Relaxed point defects in BiAlO4 (I41md)

Each is one defect in a periodic cell, named by the atoms that it adds and removes. Nearby atoms may have rearranged, and its site needn't be the most stable one. Unless it was free, the lattice is the bulk crystal's, which may come from another functional.

One O vacancy (Al16Bi16O63), relaxed in r2SCAN:
95
Lattice="6.6192 -6.6192 6.1579 6.6192 6.6192 6.1579 -6.6192 6.6192 6.1579" pbc="T T T"
O 0 1.143 1.683
O 1.934 -0.017 3.005
O -1.201 3.222 3.294
O 1.201 3.222 3.294
Bi 3.303 -0.042 4.601
O 3.32 -2.112 4.739
O 3.297 2.05 4.744
Al 0 3.678 4.692
O -3.287 4.53 4.738
O 3.287 4.53 4.738
Bi 0 0.3 5.989
O -1.287 3.317 6.03
O 1.287 3.317 6.03
O 5.3 3.278 6.017
O 5.313 -3.333 6.083
Al 3.326 3.304 6.188
O 2.132 -0.067 6.295
O 4.575 -0.024 6.286
O -4.545 6.605 6.268
O -2.073 6.623 6.281
O 2.073 6.623 6.281
O 4.545 6.605 6.268
O 3.342 -2.029 7.615
O 3.303 1.991 7.577
Bi 6.619 3.219 7.604
O -3.314 4.622 7.588
O 3.314 4.622 7.588
Bi 6.619 -3.375 7.699
Al 3.321 -0.021 7.731
Bi 0 3.366 7.682
O 6.619 5.279 7.658
Al -3.332 6.609 7.737
Al 3.332 6.609 7.737
O 6.619 1.181 7.806
O 0 5.457 7.795
O 6.619 -1.288 7.858
O 0 1.335 7.909
O 0 7.955 7.875
O 2.011 -0.007 9.127
O 4.636 0.004 9.134
O 8.603 0.004 9.134
Al 6.619 6.284 9.116
O -2.031 6.618 9.141
O 2.031 6.618 9.141
Al 0 0.035 9.22
Bi 3.309 3.291 9.185
O 4.685 6.602 9.163
Bi -3.314 9.896 9.207
Bi 3.314 9.896 9.207
Al 6.619 0.029 9.272
O 5.385 3.307 9.307
O 7.854 3.307 9.307
Al 0 6.648 9.28
O -1.234 9.967 9.339
O 1.234 9.967 9.339
O -1.242 3.369 9.372
O 1.242 3.369 9.372
O 0 1.348 10.647
O 6.619 1.387 10.647
O 6.619 5.276 10.611
O 6.619 -1.17 10.706
Bi 3.315 -0.011 10.728
Bi 9.923 -0.011 10.728
O 0 5.288 10.653
O 0 7.913 10.678
Al 0 3.314 10.826
Al 6.619 3.383 10.786
Bi 3.316 6.577 10.759
Al 0 9.898 10.782
O 3.306 2.063 10.896
O 9.932 2.063 10.896
O 3.299 4.507 10.897
O 3.322 8.669 10.902
Bi 0 0.016 12.207
O 1.306 3.286 12.241
O 5.296 3.293 12.208
O 7.942 3.293 12.208
O 1.319 9.897 12.175
Bi 6.619 0.193 12.318
Bi 0 6.549 12.272
Al 3.293 9.923 12.346
Al 3.304 3.288 12.36
Al 9.934 3.288 12.36
O 2.044 6.595 12.444
O 4.487 6.552 12.453
O 3.316 8.61 13.734
O 3.275 1.967 13.762
O 9.964 1.967 13.762
Bi 6.619 3.474 13.788
O 3.277 4.59 13.773
O 6.619 5.535 13.853
Al 3.298 6.598 13.889
O 4.608 6.613 15.285
Bi 3.311 9.91 15.343
O 6.619 5.324 16.784
